Relaxed structures from a DFT study of As on O's site in SiO2 (P3221)

They can include metastable forms, forms that only their symmetry keeps from distorting, and reference structures, such as a clean host or a free molecule. Many lattices were held, and may come from another functional. Learned potentials proposed many of the starting structures, and made any amorphous part.

A supercell with the defect (1 As, 95 O and 48 Si atoms, charge +1), relaxed in r2SCAN:
144
Lattice="-12.2981 4.2602 0 -2.4596 -12.7805 0 7.3788 4.2602 10.8321" pbc="T T T"
Si -6.102 -10.527 0.019
Si -8.583 -6.329 0.016
Si -3.645 -6.264 0.003
Si -5.899 -2 0
As -9.359 -1.002 0.28
O -11.965 2.427 0.494
O -4.634 -10.306 0.643
O -12.003 -5.988 0.627
O -4.454 -1.76 0.644
O -7.127 -6.068 0.651
O -2.191 -6.064 0.669
O -7.047 2.635 0.743
O -9.506 1.812 1.094
O -2.162 -10.999 1.151
O -9.583 -6.853 1.172
O -4.649 -6.764 1.158
O -12.049 -2.613 1.175
O -6.842 -2.614 1.186
O -4.628 1.716 1.186
O -2.053 -2.48 1.253
Si -10.993 2.007 1.714
Si -3.624 -10.792 1.806
Si -1.206 -6.557 1.843
Si -11.035 -6.534 1.802
Si -6.1 -6.53 1.811
Si -8.302 -2.41 1.822
Si -3.525 -2.254 1.88
Si -6.06 2.012 1.866
O -11.429 0.563 2.328
O -8.981 -3.759 2.351
O -6.666 0.625 2.442
O -11.633 -7.875 2.46
O -6.588 -7.91 2.48
O -1.724 -7.913 2.519
O -4.076 -3.635 2.505
O -1.656 0.601 2.466
O -6.017 -5.376 2.94
O -1.047 -5.397 2.95
O 1.278 -1.142 2.884
O -3.589 -9.684 2.984
O -10.918 -5.41 2.959
O -8.378 -1.299 3
O -3.526 -1.119 3.035
O -5.929 3.065 3.077
Si -0.08 -4.253 3.54
Si -9.95 -4.279 3.563
Si -5.072 -4.261 3.62
Si -7.55 -0.038 3.62
Si -10.095 4.238 3.604
Si -7.487 -8.52 3.674
Si -2.674 -8.546 3.659
Si -2.57 0.023 3.669
O -10.84 -3.071 4.147
O -0.977 -3.062 4.147
O -6.03 -3.103 4.218
O -8.649 1.002 4.176
O -8.445 -7.377 4.288
O -3.621 -7.409 4.3
O 1.278 1.075 4.349
O -3.441 1.197 4.354
O -9.017 -4.856 4.745
O 0.848 -4.854 4.718
O -9.142 3.541 4.704
O -1.733 -9.172 4.813
O -4.195 -4.904 4.819
O -6.6 -0.6 4.797
O -1.632 -0.613 4.821
O -4.061 3.704 4.846
Si -8.615 2.153 5.32
Si 1.351 -6.252 5.351
Si -8.509 -6.23 5.423
Si -6.071 -2.005 5.406
Si -1.105 -2.028 5.384
Si -3.665 -6.287 5.464
Si 1.275 2.246 5.471
Si -3.569 2.321 5.511
O -7.081 2.289 5.781
O -9.508 -1.772 6.039
O -4.59 -1.787 6.004
O 2.763 2.491 6.042
O -2.188 -6.063 6.075
O -7.059 -5.991 6.087
O 0.328 -1.795 6.079
O -2.155 2.587 6.26
O 0.31 -6.779 6.471
O -2.139 -2.627 6.478
O -7.054 -2.514 6.583
O 2.785 -2.539 6.592
O -4.632 1.833 6.629
O -7.06 6.08 6.589
O -4.636 -6.794 6.656
O 0.318 1.832 6.718
Si -3.585 -2.353 7.136
Si -6.169 2.029 7.082
Si -1.121 -6.561 7.178
Si -8.519 -2.266 7.219
Si 1.33 -2.287 7.247
Si 3.77 2.018 7.217
Si -6.1 -6.519 7.276
Si -1.134 2.028 7.375
O -1.594 -7.988 7.815
O -4.16 -3.708 7.79
O 3.276 0.608 7.827
O 3.239 -7.896 7.88
O 0.804 -3.662 7.901
O -6.606 0.702 7.883
O -4.213 4.898 7.937
O -1.649 0.632 7.976
O -6.353 3.345 8.006
O -3.476 -1.249 8.31
O -1.032 -5.471 8.37
O 3.848 -5.386 8.36
O 1.4 -1.144 8.39
O 3.809 3.131 8.392
O -6.021 -5.413 8.453
O -1.037 3.1 8.652
Si -5.402 4.311 8.865
Si 2.279 -8.495 9.037
Si -0.157 -4.289 9.038
Si -5.079 -4.232 9.014
Si -2.633 -0.098 9.026
Si -7.547 0.035 9.014
Si 2.354 0.002 9.003
Si 0.006 4.316 9.086
O 1.323 -7.344 9.644
O -6.001 -3.062 9.629
O -1.133 -3.149 9.643
O -3.681 1 9.599
O 1.455 1.198 9.623
O -6.222 5.493 9.585
O -0.849 5.568 9.637
O 3.785 -3.106 9.656
O -4.777 3.386 10.03
O -4.104 -4.775 10.193
O -1.749 -0.666 10.247
O -6.606 -0.571 10.185
O 3.261 -0.598 10.199
O 5.649 3.703 10.247
O 0.738 -4.87 10.252
O 0.917 3.677 10.267
Si -3.972 2.162 10.658
Si -6.086 -1.963 10.815
Si 6.185 2.29 10.811
Si -1.069 6.649 10.831
